Relaxed point defects in RbPrB12 (Fm-3m)

Each is one defect in a periodic cell, named by the atoms that it adds and removes. Nearby atoms may have rearranged, and its site needn't be the most stable one. Unless it was free, the lattice is the bulk crystal's, which may come from another functional.

One interstitial S atom (B96Pr8Rb8S), relaxed in r2SCAN with the lattice free:
113
Lattice="8.4183 8.5749 -0.0594 8.3588 0 8.3589 16.956 17.1491 -16.9559" pbc="T T T"
B 23.252 23.514 -16.139
B 19.047 18.022 -14.873
B 20.295 19.286 -14.862
B 23.261 22.31 -14.884
B 24.499 23.587 -14.9
B 19.038 19.281 -13.618
Rb 25.369 21.504 -12.836
Rb 21.182 17.149 -12.712
B 27.433 23.587 -11.965
B 23.197 19.722 -11.923
B 17.76 15.025 -10.651
B 23.246 18.588 -10.712
B 20.254 19.358 -10.659
B 21.928 19.572 -10.672
B 24.456 19.722 -10.663
B 27.418 22.31 -10.728
B 28.672 23.515 -10.719
B 14.742 13.913 -10.567
B 16.041 15.077 -10.617
B 19.053 16.266 -10.644
B 19.052 18.032 -10.644
B 23.143 20.864 -10.609
B 19.014 14.984 -9.416
B 23.205 19.572 -9.394
Rb 25.245 17.149 -8.648
Pr 16.859 12.929 -8.544
Rb 16.899 17.149 -8.54
Pr 21.016 17.153 -8.483
B 27.396 19.286 -7.762
B 19.001 14.972 -7.72
B 23.192 19.358 -7.72
B 10.629 9.475 -6.455
B 14.791 13.73 -6.458
B 18.998 13.726 -6.465
B 17.758 14.989 -6.47
B 20.254 14.972 -6.468
B 21.95 14.984 -6.48
B 19.048 16.249 -6.515
B 23.177 16.266 -6.519
B 23.177 18.032 -6.519
B 24.439 19.286 -6.481
B 26.151 19.281 -6.504
B 27.403 20.545 -6.511
B 13.531 10.739 -6.42
B 11.835 10.752 -6.408
B 14.783 11.988 -6.406
B 16.035 15.001 -6.402
B 10.585 10.734 -5.165
B 14.765 10.698 -5.167
B 19.004 14.989 -5.224
B 23.184 15.025 -5.227
B 6.354 6.286 -5.082
Pr 8.828 8.574 -4.654
Rb 16.892 12.794 -4.358
Rb 21.074 17.149 -4.366
Pr 25.272 17.149 -4.38
Pr 12.659 12.795 -4.265
Pr 21.078 12.93 -4.325
B 18.935 15.001 -3.502
B 23.15 15.077 -3.507
B 27.374 19.286 -3.546
B 6.301 6.001 -3.386
B 14.732 10.647 -3.448
B 18.991 13.73 -2.258
B 23.175 16.326 -2.283
B 9.257 6.286 -2.179
B 10.421 7.687 -2.214
B 14.757 9.398 -2.223
B 10.421 9.462 -2.214
B 13.47 10.584 -2.188
B 15.981 10.647 -2.198
B 11.755 10.666 -2.177
B 17.7 10.698 -2.232
B 18.94 11.988 -2.25
B 20.173 15.058 -2.237
B 21.888 15.14 -2.248
B 6.247 4.859 -2.072
B 7.56 6.001 -2.126
B 14.682 11.81 -2.149
B 18.954 10.739 -0.998
B 23.14 15.14 -0.996
B 6.309 6.151 -0.857
B 10.5 6.432 -0.944
B 14.722 10.584 -0.937
Pr 12.608 8.575 -0.075
Pr 16.798 12.795 -0.125
Rb 21.009 12.941 -0.117
Rb 4.172 4.208 0.002
B 18.941 10.752 0.699
B 23.129 15.058 0.719
B 10.499 6.438 0.776
B 14.711 10.666 0.779
B 17.698 10.734 1.948
B 6.313 3.419 2.02
B 10.507 5.179 2.027
B 9.255 6.442 2.033
B 11.758 6.438 2.034
B 13.478 6.432 2.033
B 10.51 7.701 2.024
B 15.976 10.723 2.017
B 18.938 11.997 1.954
B 5.059 2.142 2.093
B 14.747 7.687 2.113
B 14.747 9.462 2.113
B 6.294 2.288 3.337
B 10.5 6.442 3.278
B 18.875 10.723 4.917
S 15.341 8.575 5.552
B 9.197 2.288 6.24
B 10.513 3.419 6.22
B 13.39 6.152 6.224
B 14.708 7.136 6.184
B 10.44 2.142 7.474
